Relaxed point defects in TiTeSe3Li3Na (P212121)

Each is one defect in a periodic cell, named by the atoms that it adds and removes. Nearby atoms may have rearranged, and its site needn't be the most stable one. Unless it was free, the lattice is the bulk crystal's, which may come from another functional.

Te in place of one Na atom (Li24Na7Se24Te9Ti8, charge -1), loosely relaxed in r2SCAN+rVV10:
72
Lattice="0 8.5368 -6.9682 0 8.5368 6.9682 15.01 0 0" pbc="T T T"
Se 12.641 8.579 -6.889
Li 2.425 8.581 -6.204
Na 7.563 8.386 -5.23
Ti 1.312 10.868 -4.392
Li 1.201 6.48 -4.291
Li 12.459 8.737 -4.123
Se 13.723 6.455 -3.869
Se 14.054 10.873 -3.701
Se 6.478 10.558 -3.46
Te 10.028 12.585 -3.528
Se 9.88 8.512 -3.412
Te 2.418 8.748 -3.411
Se 6.253 6.231 -3.315
Li 5.054 8.475 -2.881
Li 4.869 4.041 -2.814
Li 4.844 12.606 -2.821
Li 8.743 6.322 -2.72
Ti 8.763 10.492 -2.687
Na 0.097 4.464 -1.784
Na 0.203 12.933 -1.816
Te 13.298 8.732 -1.013
Ti 6.206 6.211 -0.923
Li 6.234 10.616 -0.893
Ti 6.255 14.74 -0.886
Li 6.265 2.092 -0.826
Li 10.012 8.305 -0.81
Li 9.946 12.72 -0.701
Li 9.945 4.218 -0.64
Se 8.707 10.521 -0.3
Se 8.75 1.988 -0.188
Se 5.085 4.242 -0.2
Se 5.115 12.781 -0.189
Se 8.479 6.258 -0.142
Te 12.57 12.959 -0.11
Se 8.526 14.787 -0.071
Te 12.548 4.548 -0.001
Te 5.012 8.317 -0.041
Te 5.005 16.844 -0.046
Se 1.023 6.463 0.091
Se 1.052 15.073 0.073
Se 1.324 2.263 0.173
Se 1.419 11.021 0.236
Li 2.274 8.623 0.381
Li 2.635 4.49 0.643
Li 13.827 2.212 0.737
Ti 13.713 6.736 0.827
Li 13.922 10.688 0.777
Li 2.745 13.153 0.77
Ti 13.748 15.1 0.751
Se 11.724 8.425 1
Na 7.387 4.16 1.696
Na 7.66 8.405 1.721
Na 7.436 12.645 1.71
Li 1.281 6.429 2.582
Ti 1.42 10.924 2.59
Li 12.655 12.757 2.668
Li 12.694 4.422 2.807
Se 2.484 4.298 3.266
Se 13.883 6.617 3.286
Te 2.609 8.76 3.307
Li 12.489 8.784 3.416
Se 14.145 10.805 3.381
Se 2.486 12.913 3.365
Te 10.063 12.553 3.497
Se 6.542 10.54 3.563
Se 6.302 6.235 3.695
Se 9.91 8.478 3.771
Li 5.147 8.47 4.123
Li 8.772 6.309 4.334
Ti 8.799 10.472 4.396
Na 0.14 8.692 5.232
Li 10.177 8.321 6.386

Te in place of one Na atom (Li24Na7Se24Te9Ti8, charge -3), loosely relaxed in r2SCAN+rVV10:
72
Lattice="0 8.5368 -6.9682 0 8.5368 6.9682 15.01 0 0" pbc="T T T"
Se 12.644 8.508 -6.896
Li 2.382 8.475 -6.201
Na 7.528 8.437 -5.179
Ti 1.368 10.84 -4.463
Li 1.127 6.406 -4.295
Se 13.646 6.211 -3.965
Li 12.661 8.641 -4.02
Se 14.113 10.918 -3.829
Se 9.946 8.624 -3.462
Te 10.003 12.7 -3.549
Te 2.394 8.671 -3.441
Se 6.48 10.598 -3.418
Se 6.285 6.327 -3.291
Li 4.833 4.153 -2.82
Li 5.016 8.537 -2.826
Li 4.875 12.612 -2.754
Ti 8.798 10.566 -2.695
Li 8.807 6.484 -2.604
Na 0.203 12.881 -1.884
Na 0.036 4.451 -1.806
Te 13.734 8.516 -1.365
Li 11.032 8.825 -1.027
Ti 6.209 6.288 -0.886
Li 6.319 10.668 -0.852
Li 6.164 2.162 -0.807
Ti 6.238 14.773 -0.847
Li 9.948 12.84 -0.741
Li 9.922 4.29 -0.555
Se 8.809 10.62 -0.315
Se 5.034 4.319 -0.204
Te 12.566 12.761 -0.196
Se 8.623 2.107 -0.066
Se 8.445 6.303 -0.079
Se 5.118 12.8 -0.127
Te 12.518 4.514 -0.023
Te 5.02 8.433 0.016
Se 8.508 14.855 -0.024
Te 4.972 16.882 -0.044
Se 1.389 2.181 0.104
Se 1.028 6.318 0.142
Li 2.124 8.549 0.101
Se 1.054 14.975 0.058
Se 1.294 10.964 0.217
Li 13.857 2.192 0.64
Li 2.615 4.454 0.628
Ti 13.711 14.959 0.676
Ti 13.595 6.802 0.766
Li 13.567 10.205 0.768
Li 2.675 13.041 0.776
Se 11.647 8.243 1.274
Na 7.951 8.557 1.64
Na 7.316 4.223 1.709
Na 7.475 12.7 1.762
Li 1.314 6.356 2.563
Ti 1.336 10.85 2.565
Li 12.571 12.533 2.555
Li 12.712 4.456 2.758
Se 2.569 4.232 3.258
Se 13.991 6.537 3.314
Te 2.614 8.713 3.262
Se 2.434 12.848 3.348
Se 14.09 10.685 3.421
Li 12.443 8.521 3.557
Se 6.474 10.612 3.575
Te 10.025 12.636 3.574
Se 6.286 6.251 3.734
Se 9.811 8.594 3.984
Li 5.143 8.505 4.093
Li 8.744 6.392 4.375
Ti 8.706 10.585 4.505
Na 0.175 8.57 5.186
Li 10.13 8.5 6.543

Te in place of one Na atom (Li24Na7Se24Te9Ti8, charge +2, atomic moments summing to 0.7 μB), loosely relaxed in r2SCAN+rVV10:
72
Lattice="0 8.5368 -6.9682 0 8.5368 6.9682 15.01 0 0" pbc="T T T"
Se 12.535 8.561 -6.83
Li 2.367 8.65 -6.715
Na 7.642 8.407 -5.192
Ti 1.314 10.947 -4.453
Li 1.126 6.402 -4.356
Li 12.167 8.608 -4.237
Se 13.634 6.476 -3.793
Se 2.376 4.394 -3.518
Te 2.483 8.736 -3.529
Se 14.099 10.745 -3.492
Te 9.958 12.555 -3.456
Se 6.465 10.535 -3.36
Se 9.869 8.467 -3.271
Se 6.228 6.184 -3.247
Li 4.863 3.984 -2.789
Li 5.208 8.435 -2.755
Li 4.877 12.589 -2.746
Li 8.71 6.305 -2.646
Ti 8.747 10.453 -2.572
Na 14.896 4.437 -1.822
Te 0.148 8.688 -1.817
Na 0.291 12.98 -1.724
Ti 6.212 6.148 -0.864
Li 6.318 2.028 -0.802
Li 6.245 10.582 -0.768
Ti 6.205 14.734 -0.811
Li 9.869 4.18 -0.656
Li 10.073 8.277 -0.689
Li 9.867 12.722 -0.635
Se 8.793 1.92 -0.223
Se 5.119 4.153 -0.171
Se 8.746 10.472 -0.186
Te 12.552 13.014 -0.159
Se 8.477 6.241 -0.062
Se 5.087 12.746 -0.135
Se 8.486 14.792 -0.061
Se 0.97 6.658 -0.043
Te 4.959 8.254 -0.004
Se 12.67 8.602 0.006
Se 0.982 15.115 0.074
Te 4.996 16.858 0.135
Se 1.165 2.381 0.171
Te 12.479 4.484 0.179
Se 1.395 10.997 0.285
Li 2.761 4.477 0.527
Li 13.688 2.115 0.835
Li 2.468 8.731 0.774
Li 13.875 10.771 0.751
Li 2.8 13.202 0.836
Ti 13.694 15.126 0.78
Ti 13.684 6.623 0.881
Na 7.416 12.638 1.746
Na 7.373 4.108 1.751
Na 7.564 8.367 1.783
Li 12.512 12.777 2.632
Li 1.295 6.589 2.681
Ti 1.296 10.964 2.671
Li 12.292 8.879 2.813
Li 12.538 4.491 3.05
Se 2.447 4.363 3.173
Se 13.804 6.683 3.238
Se 13.993 10.834 3.327
Te 10.014 12.571 3.517
Se 9.926 8.451 3.625
Te 2.499 8.849 3.573
Se 6.522 10.511 3.591
Se 6.201 6.247 3.771
Li 5.116 8.498 4.25
Li 8.7 6.331 4.325
Ti 8.804 10.431 4.358
Na 14.795 8.724 5.192
Li 10.12 8.259 6.244

Te in place of one Li atom (Li23Na8Se24Te9Ti8, charge +1), loosely relaxed in r2SCAN+rVV10:
72
Lattice="0 8.5368 -6.9682 0 8.5368 6.9682 15.01 0 0" pbc="T T T"
Se 12.303 8.517 -6.548
Li 2.402 8.739 -6.506
Na 7.616 8.363 -5.224
Li 1.251 6.564 -4.381
Ti 1.126 11.017 -4.387
Li 12.394 8.88 -3.919
Te 2.48 8.926 -3.67
Se 13.801 6.59 -3.601
Te 9.963 12.573 -3.533
Se 6.481 10.505 -3.414
Se 6.27 6.196 -3.296
Se 9.908 8.492 -3.302
Se 14.028 10.832 -3.146
Li 4.827 4.028 -2.854
Li 5.07 8.425 -2.896
Li 4.794 12.521 -2.769
Li 8.756 6.33 -2.675
Ti 8.755 10.453 -2.63
Na 0.273 4.59 -1.903
Na 0.078 8.643 -1.674
Na 0.079 12.962 -1.583
Li 6.242 2.033 -0.865
Ti 6.248 6.173 -0.914
Ti 6.175 14.697 -0.902
Li 6.24 10.58 -0.841
Li 9.819 4.105 -0.653
Li 10.084 8.323 -0.699
Li 9.875 12.74 -0.727
Se 8.707 1.898 -0.246
Se 5.119 4.205 -0.21
Se 8.736 10.502 -0.239
Se 5.068 12.726 -0.168
Se 8.522 6.237 -0.093
Te 4.961 8.253 -0.064
Se 8.454 14.771 -0.136
Te 12.67 4.249 0.006
Te 5.001 16.822 -0.007
Se 1.903 2.811 0.128
Se 12.594 8.396 0.097
Te 12.447 13.044 0.106
Se 0.834 15.272 0.058
Te 14.472 2.053 0.247
Se 1.032 6.532 0.242
Se 1.28 10.814 0.218
Li 2.658 13.067 0.603
Li 13.762 10.681 0.723
Li 2.447 8.634 0.797
Ti 13.773 6.538 0.917
Ti 13.614 15.158 0.986
Li 3.078 5.003 1.099
Na 7.354 4.105 1.727
Na 7.556 8.378 1.725
Na 7.42 12.64 1.69
Ti 1.268 10.913 2.594
Li 12.232 8.749 2.683
Li 1.159 6.479 2.849
Li 12.617 12.885 2.904
Li 12.601 4.143 2.977
Se 2.433 12.911 3.197
Se 13.621 6.498 3.263
Se 13.99 10.802 3.325
Se 2.333 4.363 3.502
Se 6.481 10.52 3.529
Te 10.014 12.557 3.53
Se 9.881 8.454 3.61
Te 2.439 8.811 3.577
Se 6.166 6.19 3.673
Li 5.083 8.457 4.136
Li 8.665 6.313 4.251
Ti 8.753 10.43 4.331
Na 14.643 8.5 4.989
Li 10.033 8.248 6.216

Te in place of one Li atom (Li23Na8Se24Te9Ti8, charge +3), loosely relaxed in r2SCAN+rVV10:
72
Lattice="0 8.5368 -6.9682 0 8.5368 6.9682 15.01 0 0" pbc="T T T"
Se 12.646 8.587 -6.9
Te 5.069 8.396 -6.646
Li 2.327 8.552 -6.426
Na 7.999 8.528 -5.331
Ti 1.279 10.951 -4.483
Li 1.163 6.259 -4.443
Li 12.348 8.771 -4.32
Se 13.773 6.627 -3.771
Se 14.066 10.796 -3.684
Te 2.202 8.642 -3.469
Se 6.483 10.756 -3.403
Te 9.96 12.559 -3.353
Se 6.35 5.909 -3.268
Te 5.047 8.403 -3.34
Se 9.977 8.523 -3.226
Li 4.719 3.775 -2.724
Li 8.87 6.344 -2.639
Li 4.714 12.84 -2.639
Ti 8.808 10.441 -2.508
Na 0.071 4.452 -1.803
Na 0.083 12.928 -1.807
Na 14.622 8.693 -1.652
Ti 6.228 6.084 -0.859
Li 6.243 10.732 -0.781
Li 6.393 2.094 -0.71
Li 9.935 4.228 -0.699
Ti 6.271 14.761 -0.688
Li 10.195 8.297 -0.573
Li 9.913 12.671 -0.515
Te 4.847 8.336 -0.393
Se 8.878 1.997 -0.191
Se 5.096 4.202 -0.07
Se 8.443 6.291 -0.06
Se 8.685 10.427 -0.146
Te 12.477 4.502 0.028
Se 0.918 6.544 0.043
Se 5.092 12.81 -0.046
Te 12.516 13.024 -0.013
Se 8.538 14.767 0.022
Se 1.015 15.032 0.002
Se 1.324 2.334 0.13
Se 1.211 10.866 0.174
Se 12.522 8.601 0.294
Li 2.237 8.606 0.529
Li 2.607 4.584 0.612
Li 2.622 13.011 0.648
Li 13.799 2.202 0.683
Ti 13.736 15.146 0.798
Ti 13.676 6.613 0.913
Li 13.752 10.739 0.873
Na 7.499 4.195 1.703
Na 7.471 12.486 1.711
Na 7.555 8.382 1.852
Li 1.22 6.48 2.619
Ti 1.324 10.868 2.564
Li 12.58 4.343 2.828
Li 12.654 12.879 2.816
Li 12.379 8.769 2.903
Se 2.436 4.316 3.243
Se 13.769 6.549 3.295
Te 2.658 8.731 3.285
Se 2.46 12.837 3.286
Se 14.093 10.801 3.419
Te 10.021 12.568 3.475
Se 9.919 8.473 3.642
Se 6.512 10.494 3.671
Se 6.224 6.345 3.906
Li 8.746 6.378 4.422
Li 5.071 8.559 4.364
Ti 8.83 10.448 4.385
Na 14.987 8.618 5.139
Li 10.29 8.302 6.21

Te in place of one Li atom (Li23Na8Se24Te9Ti8, charge -1), loosely relaxed in r2SCAN+rVV10:
72
Lattice="0 8.5368 -6.9682 0 8.5368 6.9682 15.01 0 0" pbc="T T T"
Se 12.559 8.551 -6.849
Li 2.414 8.615 -6.411
Na 7.646 8.197 -5.236
Ti 1.227 10.873 -4.504
Li 1.224 6.493 -4.322
Li 12.353 8.756 -4.219
Se 13.744 6.57 -3.746
Te 2.503 8.816 -3.578
Se 13.988 10.812 -3.629
Te 9.948 12.558 -3.649
Se 6.644 10.357 -3.504
Se 6.357 6.24 -3.256
Se 10.017 8.394 -3.319
Te 10.185 4.032 -3.194
Li 4.919 4.083 -2.981
Li 5.129 8.458 -2.883
Ti 8.849 10.389 -2.708
Li 8.802 6.31 -2.564
Na 15.008 4.439 -1.807
Na 14.903 8.722 -1.774
Na 0.219 12.934 -1.792
Te 4.088 12.707 -1.55
Ti 6.063 14.583 -1.002
Ti 6.213 6.221 -0.884
Li 6.232 10.811 -0.912
Li 9.917 12.743 -0.878
Li 6.289 2.073 -0.812
Li 10.167 8.293 -0.702
Li 9.813 4.132 -0.341
Se 5.038 4.231 -0.3
Se 8.811 10.493 -0.313
Se 8.445 14.69 -0.211
Se 8.751 1.828 -0.141
Te 5.022 8.381 -0.095
Te 12.515 13.006 -0.06
Te 5.022 16.8 -0.071
Te 12.496 4.542 0.027
Se 8.456 6.27 -0.022
Se 0.978 6.584 0.003
Se 1.161 2.277 0.08
Se 0.976 15.086 0.075
Se 12.578 8.595 0.154
Se 1.218 10.845 0.252
Li 2.611 4.473 0.43
Li 2.431 8.632 0.634
Se 5.347 12.813 0.737
Li 13.695 2.189 0.758
Li 13.762 10.721 0.828
Li 2.67 13.062 0.789
Ti 13.71 15.134 0.832
Ti 13.731 6.637 0.854
Na 7.948 12.585 1.736
Na 7.608 8.47 1.75
Na 7.044 4.194 1.9
Li 1.246 6.549 2.567
Ti 1.273 10.881 2.631
Li 12.636 12.854 2.733
Li 12.354 8.767 2.785
Li 12.599 4.372 2.852
Se 2.351 4.347 3.01
Se 13.792 6.605 3.243
Se 13.996 10.787 3.391
Se 2.348 12.865 3.399
Te 2.545 8.784 3.453
Se 6.313 6.417 3.588
Se 6.646 10.6 3.595
Se 9.983 8.485 3.664
Li 5.197 8.559 4.136
Li 8.706 6.362 4.25
Ti 8.875 10.434 4.454
Na 14.91 8.659 5.203
Li 10.11 8.154 6.282

Te in place of one Li atom (Li23Na8Se24Te9Ti8, charge -3), loosely relaxed in r2SCAN+rVV10:
72
Lattice="0 8.5368 -6.9682 0 8.5368 6.9682 15.01 0 0" pbc="T T T"
Se 12.608 8.565 -6.797
Li 2.414 8.449 -6.672
Na 7.69 8.392 -5.148
Li 1.167 6.123 -4.56
Ti 1.642 10.795 -4.276
Li 12.493 8.751 -4.156
Te 2.572 8.239 -4.029
Se 13.783 6.492 -3.791
Se 14.225 10.718 -3.605
Se 6.609 10.469 -3.475
Te 9.998 12.664 -3.518
Te 10.07 4.171 -3.35
Se 6.352 6.398 -3.227
Se 10.051 8.558 -3.246
Li 4.887 4.246 -2.887
Li 4.877 8.636 -2.683
Li 8.802 6.463 -2.555
Ti 8.804 10.513 -2.61
Na 0.203 8.684 -1.878
Na 0.314 12.78 -1.908
Te 3.021 10.793 -1.781
Na 0.138 4.312 -1.7
Li 5.903 10.974 -1.041
Li 6.326 2.239 -0.837
Ti 6.287 6.291 -0.837
Ti 6.324 14.879 -0.811
Li 9.857 12.801 -0.725
Li 10.082 8.43 -0.629
Li 9.917 4.274 -0.516
Se 8.792 2.03 -0.186
Se 5.078 4.322 -0.248
Se 8.673 10.606 -0.221
Se 0.896 14.903 -0.099
Se 8.654 14.926 -0.055
Se 8.565 6.329 0.01
Se 0.936 6.606 -0.049
Te 12.444 12.926 -0.013
Se 1.381 2.191 0.14
Te 12.562 4.359 0.053
Te 5.126 8.351 0.165
Se 12.469 8.488 0.212
Se 5.24 13.085 0.244
Li 2.573 4.435 0.43
Li 2.417 8.806 0.47
Se 0.74 10.78 0.471
Li 2.689 12.646 0.475
Ti 13.7 6.556 0.828
Ti 13.68 15.057 0.783
Li 14.014 2.106 0.855
Li 13.42 10.626 1.089
Na 7.668 8.454 1.845
Na 7.582 12.801 1.792
Na 7.102 4.29 1.938
Li 1.218 6.534 2.473
Ti 1.102 10.778 2.76
Li 12.631 12.831 2.821
Li 12.703 4.188 2.869
Se 2.446 4.511 2.866
Li 12.382 8.62 2.866
Se 13.784 6.5 3.225
Se 2.399 12.709 3.308
Te 2.503 8.684 3.436
Se 6.586 10.663 3.582
Se 13.815 10.728 3.631
Se 9.982 8.604 3.685
Se 6.346 6.374 3.772
Li 5.15 8.563 4.163
Li 8.798 6.45 4.345
Ti 8.842 10.572 4.401
Na 14.932 8.637 5.273
Li 10.199 8.403 6.3
Te 5.129 8.508 6.933

Te in place of one Li atom (Li23Na8Se24Te9Ti8, charge +2, atomic moments summing to 0.6 μB), loosely relaxed in r2SCAN+rVV10:
72
Lattice="0 8.5368 -6.9682 0 8.5368 6.9682 15.01 0 0" pbc="T T T"
Te 4.951 8.275 -6.685
Li 2.243 8.622 -6.412
Na 7.821 8.454 -5.16
Ti 1.22 11.069 -4.53
Li 1.138 6.324 -4.414
Li 12.342 8.816 -4.338
Se 13.716 6.634 -3.771
Se 14.011 10.874 -3.713
Te 2.033 8.776 -3.506
Te 4.756 8.009 -3.411
Se 6.597 10.653 -3.424
Te 10.032 12.652 -3.328
Se 6.658 5.881 -3.247
Se 10.037 8.568 -3.235
Li 4.846 3.865 -2.76
Li 4.832 12.633 -2.764
Li 9.089 6.367 -2.552
Ti 8.844 10.505 -2.541
Na 0.079 4.507 -1.813
Na 0.08 12.966 -1.811
Na 14.582 8.736 -1.683
Ti 6.378 6.044 -0.883
Li 6.262 10.595 -0.887
Li 6.339 2.002 -0.656
Ti 6.214 14.667 -0.727
Li 9.91 4.156 -0.614
Li 10.203 8.395 -0.591
Te 4.838 8.22 -0.499
Li 9.89 12.706 -0.508
Se 8.687 10.459 -0.152
Se 8.828 1.923 -0.127
Se 5.169 4.191 -0.102
Se 5.081 12.681 -0.12
Se 12.627 0.063 0.048
Te 12.482 4.577 -0.021
Se 8.551 6.301 0.027
Se 0.935 6.6 0.029
Te 12.507 13.025 -0.008
Se 8.466 14.758 0.047
Se 0.989 15.057 0.017
Se 1.288 2.403 0.082
Se 1.226 10.903 0.189
Se 12.531 8.654 0.308
Li 13.755 2.243 0.643
Li 2.678 4.617 0.578
Li 2.282 8.648 0.558
Li 2.655 13.056 0.643
Ti 13.71 15.161 0.801
Ti 13.695 6.665 0.897
Li 13.778 10.771 0.887
Na 7.435 12.407 1.705
Na 7.522 4.196 1.804
Na 7.606 8.396 1.86
Li 1.235 6.504 2.601
Ti 1.342 10.924 2.578
Li 12.57 4.399 2.776
Li 12.625 12.889 2.809
Li 12.368 8.794 2.916
Se 2.455 4.369 3.23
Se 13.782 6.584 3.276
Te 2.615 8.768 3.323
Se 2.497 12.894 3.292
Se 14.103 10.85 3.423
Te 10.032 12.494 3.533
Se 9.933 8.443 3.714
Se 6.503 10.428 3.707
Se 6.204 6.295 3.867
Li 8.707 6.369 4.448
Li 5.045 8.493 4.36
Ti 8.814 10.398 4.451
Na 14.976 8.645 5.132
Li 10.215 8.249 6.315

Te in place of one Ti atom (Li24Na8Se24Te9Ti7, charge +2), relaxed in r2SCAN+rVV10:
72
Lattice="0 8.5368 -6.9682 0 8.5368 6.9682 15.01 0 0" pbc="T T T"
Se 12.6 8.759 -6.672
Na 7.921 8.278 -5.366
Te 1.381 10.81 -4.421
Li 1.444 6.757 -4.114
Li 12.315 8.909 -4.085
Li 5.183 8.188 -3.957
Se 13.89 6.855 -3.58
Se 2.41 4.465 -3.476
Se 6.592 10.326 -3.509
Se 14.017 11.081 -3.506
Se 6.242 5.893 -3.421
Te 10.109 12.33 -3.424
Se 9.98 8.262 -3.273
Li 4.804 3.706 -2.881
Li 4.886 12.321 -2.826
Li 8.703 6.153 -2.742
Te 2.974 8.821 -2.553
Ti 8.821 10.233 -2.611
Na 14.976 4.761 -1.747
Na 14.877 8.917 -1.569
Na 0.187 13.163 -1.603
Ti 6.086 5.962 -1.074
Li 6.226 10.367 -0.953
Ti 6.227 14.511 -0.859
Li 6.334 1.872 -0.804
Li 9.84 4.107 -0.733
Li 10.211 8.113 -0.653
Li 9.992 12.462 -0.576
Te 4.615 8.13 -0.365
Se 8.833 1.822 -0.239
Se 5.043 4.007 -0.25
Se 8.282 6.158 -0.163
Se 8.677 10.249 -0.222
Se 5.067 12.537 -0.21
Se 8.504 14.549 -0.116
Se 1.201 2.542 0.028
Te 12.358 4.788 0.035
Te 12.553 13.296 0.107
Te 5.052 16.656 0.145
Se 0.878 6.724 0.191
Se 12.538 8.868 0.235
Se 1.102 15.337 0.236
Se 1.24 11.052 0.395
Li 2.691 4.785 0.482
Li 13.637 2.468 0.746
Li 2.754 13.197 0.841
Ti 13.611 6.867 0.947
Li 2.241 8.757 0.862
Li 13.752 10.981 0.965
Ti 13.824 15.371 1
Na 7.419 12.349 1.644
Na 7.452 3.98 1.697
Na 7.62 8.209 1.791
Li 1.097 6.592 2.711
Li 12.56 4.615 2.823
Li 12.23 9.041 2.839
Ti 1.255 11.064 2.77
Li 12.59 13.166 2.945
Se 2.476 4.441 3.226
Se 13.664 6.796 3.335
Te 10.015 12.38 3.439
Se 13.996 11.041 3.542
Te 2.453 8.863 3.642
Se 6.519 10.289 3.575
Se 6.209 6.05 3.712
Se 9.928 8.281 3.655
Li 5.09 8.305 4.244
Li 8.763 6.108 4.306
Ti 8.814 10.268 4.346
Na 14.671 8.762 5.235
Li 10.307 8.113 6.238
Li 2.501 8.834 6.491

Te in place of one Ti atom (Li24Na8Se24Te9Ti7, charge -2), loosely relaxed in r2SCAN+rVV10:
72
Lattice="0 8.5368 -6.9682 0 8.5368 6.9682 15.01 0 0" pbc="T T T"
Se 12.646 8.69 -6.791
Li 2.334 8.419 -6.134
Na 7.53 8.429 -5.181
Li 1.027 6.226 -4.424
Te 2.337 10.861 -4.22
Li 12.267 8.833 -4.148
Se 13.609 6.486 -3.785
Te 9.853 12.645 -3.492
Se 6.416 10.565 -3.37
Te 2.543 8.083 -3.34
Se 9.8 8.533 -3.341
Se 6.306 6.224 -3.233
Se 13.5 10.701 -3.192
Li 4.793 4.103 -2.798
Li 5.083 8.439 -2.791
Li 4.867 12.739 -2.799
Li 8.768 6.35 -2.631
Ti 8.707 10.509 -2.609
Na 0.191 12.735 -2.129
Na 14.859 8.63 -1.952
Na 0.138 4.279 -1.737
Ti 6.265 6.211 -0.854
Li 6.231 2.102 -0.814
Li 6.206 10.643 -0.801
Ti 6.26 14.798 -0.839
Li 10.126 8.372 -0.742
Li 9.844 12.766 -0.685
Li 9.98 4.201 -0.575
Se 8.717 1.994 -0.179
Se 5.084 4.268 -0.178
Se 8.699 10.533 -0.213
Se 8.539 6.272 -0.058
Se 5.123 12.829 -0.135
Te 12.436 13.057 -0.119
Se 1.289 10.83 0.046
Se 8.526 14.87 -0.011
Se 0.898 15.014 0.002
Te 4.963 16.879 -0.014
Te 12.596 4.254 0.09
Se 0.887 6.51 0.058
Te 5.061 8.298 0.055
Se 12.485 8.461 0.133
Se 1.521 2.262 0.217
Li 2.356 8.562 0.444
Li 13.742 10.681 0.5
Li 2.613 13.05 0.54
Li 2.697 4.687 0.821
Ti 13.633 15.158 0.798
Ti 13.633 6.507 0.855
Li 14.22 2.13 1.398
Na 7.309 4.168 1.753
Na 7.661 8.409 1.795
Na 7.425 12.695 1.759
Ti 1.251 10.85 2.442
Li 1.076 6.61 2.609
Li 12.596 12.793 2.634
Li 12.365 8.736 2.715
Li 12.532 4.195 2.929
Se 13.648 6.552 3.246
Se 13.983 10.764 3.241
Se 2.404 12.771 3.209
Se 2.675 4.991 3.411
Te 2.495 8.8 3.354
Te 10.035 12.598 3.548
Se 6.513 10.564 3.592
Se 9.961 8.556 3.708
Se 6.358 6.328 3.753
Li 5.065 8.485 4.146
Li 8.791 6.432 4.399
Ti 8.782 10.499 4.404
Na 14.931 8.745 5.252
Li 10.241 8.386 6.357

Te in place of one Ti atom (Li24Na8Se24Te9Ti7, charge -4), relaxed in r2SCAN+rVV10:
72
Lattice="0 8.5368 -6.9682 0 8.5368 6.9682 15.01 0 0" pbc="T T T"
Li 2.264 9.073 -5.567
Na 7.53 8.458 -5.163
Li 1.035 6.186 -4.484
Li 12.345 8.827 -4.286
Se 13.603 6.479 -3.832
Te 9.932 12.768 -3.504
Se 9.891 8.56 -3.369
Se 6.592 10.633 -3.438
Se 13.659 10.676 -3.445
Se 6.347 6.325 -3.251
Te 2.782 10.685 -3.254
Te 2.584 7.699 -3.042
Li 4.671 4.298 -2.755
Li 5.01 8.661 -2.81
Li 4.829 12.656 -2.728
Li 8.791 6.407 -2.634
Ti 8.845 10.577 -2.64
Na 0.197 12.664 -2.135
Na 14.827 8.64 -1.981
Na 0.25 4.186 -1.736
Ti 6.258 6.309 -0.867
Li 6.275 10.733 -0.889
Li 6.149 2.168 -0.783
Li 10.104 8.408 -0.753
Ti 6.218 14.854 -0.817
Li 9.861 12.847 -0.684
Li 9.93 4.249 -0.591
Se 8.671 2.045 -0.174
Se 1.392 2.199 -0.17
Se 5.059 4.384 -0.15
Se 8.752 10.602 -0.23
Se 8.55 6.338 -0.062
Se 5.151 12.852 -0.097
Te 12.45 12.965 -0.12
Te 12.528 4.255 -0.03
Se 0.748 6.471 0.024
Se 1.126 10.751 0.04
Se 8.514 14.923 -0.003
Se 0.898 15.029 0.007
Te 4.876 16.901 0.031
Se 12.612 0.073 0.059
Li 2.353 8.469 0.094
Te 5.143 8.459 0.062
Se 12.407 8.501 0.143
Li 2.534 12.962 0.385
Li 13.683 10.63 0.635
Ti 13.643 15.113 0.741
Ti 13.543 6.496 0.812
Li 14.314 2.148 1.139
Li 2.619 3.727 1.304
Na 7.319 4.274 1.752
Na 7.662 8.469 1.809
Na 7.403 12.736 1.777
Ti 1.225 10.74 2.418
Li 1.058 6.435 2.504
Li 12.377 8.7 2.745
Li 12.619 12.765 2.651
Li 12.583 4.141 2.787
Se 2.434 12.684 3.027
Te 2.526 8.641 3.135
Se 13.616 6.498 3.213
Se 13.943 10.71 3.248
Se 2.675 4.986 3.543
Te 10.004 12.625 3.53
Se 6.462 10.613 3.617
Se 9.921 8.608 3.714
Se 6.336 6.371 3.769
Li 4.986 8.514 4.185
Li 8.756 6.485 4.417
Ti 8.733 10.55 4.408
Na 0.107 8.771 5.253
Li 10.195 8.432 6.358

Te in place of one Ti atom (Li24Na8Se24Te9Ti7, charge +1, atomic moments summing to 0.6 μB), loosely relaxed in r2SCAN+rVV10:
72
Lattice="0 8.5368 -6.9682 0 8.5368 6.9682 15.01 0 0" pbc="T T T"
Se 12.598 8.763 -6.682
Na 7.889 8.248 -5.327
Te 1.348 10.866 -4.386
Li 1.436 6.825 -4.144
Li 12.329 8.922 -4.08
Li 5.132 8.179 -3.832
Se 13.873 6.825 -3.603
Se 2.415 4.497 -3.534
Se 6.578 10.325 -3.499
Se 6.273 5.925 -3.394
Se 13.926 11.042 -3.417
Te 10.078 12.343 -3.439
Se 9.979 8.275 -3.265
Li 4.813 3.769 -2.858
Li 4.859 12.326 -2.812
Li 8.728 6.139 -2.711
Te 2.816 8.948 -2.661
Ti 8.807 10.241 -2.608
Na 15.006 4.714 -1.737
Na 14.83 8.911 -1.574
Na 0.179 13.165 -1.646
Ti 6.139 5.975 -1.013
Li 6.202 10.334 -0.94
Li 6.322 1.872 -0.803
Ti 6.228 14.505 -0.848
Li 9.868 4.072 -0.716
Li 10.181 8.112 -0.636
Li 9.984 12.472 -0.597
Se 8.826 1.79 -0.246
Se 5.065 4.006 -0.234
Te 4.754 8.071 -0.24
Se 8.673 10.27 -0.224
Se 5.076 12.533 -0.191
Se 1.237 2.517 -0.072
Se 8.373 6.121 -0.138
Se 8.51 14.554 -0.115
Te 12.394 4.744 0.052
Te 12.545 13.29 0.081
Se 0.88 6.731 0.173
Se 12.52 8.835 0.242
Se 1.082 15.341 0.2
Te 5.047 16.648 0.159
Se 1.239 11.061 0.378
Li 2.691 4.73 0.52
Li 13.731 2.447 0.799
Li 2.312 8.768 0.765
Li 2.738 13.213 0.806
Ti 13.623 6.845 0.944
Li 13.75 10.965 0.931
Ti 13.812 15.368 0.98
Na 7.425 3.969 1.701
Na 7.533 8.199 1.741
Na 7.41 12.379 1.675
Li 1.13 6.598 2.693
Ti 1.265 11.082 2.746
Li 12.237 9.02 2.839
Li 12.579 4.58 2.854
Li 12.595 13.148 2.915
Se 2.5 4.495 3.274
Se 13.683 6.796 3.331
Te 10.027 12.361 3.446
Se 13.994 11.037 3.491
Se 9.908 8.275 3.628
Te 2.47 8.878 3.586
Se 6.51 10.299 3.581
Se 6.206 6.051 3.733
Li 5.081 8.303 4.242
Li 8.745 6.114 4.299
Ti 8.804 10.256 4.339
Na 14.708 8.82 5.241
Li 10.299 8.111 6.227
Li 2.505 8.856 6.474
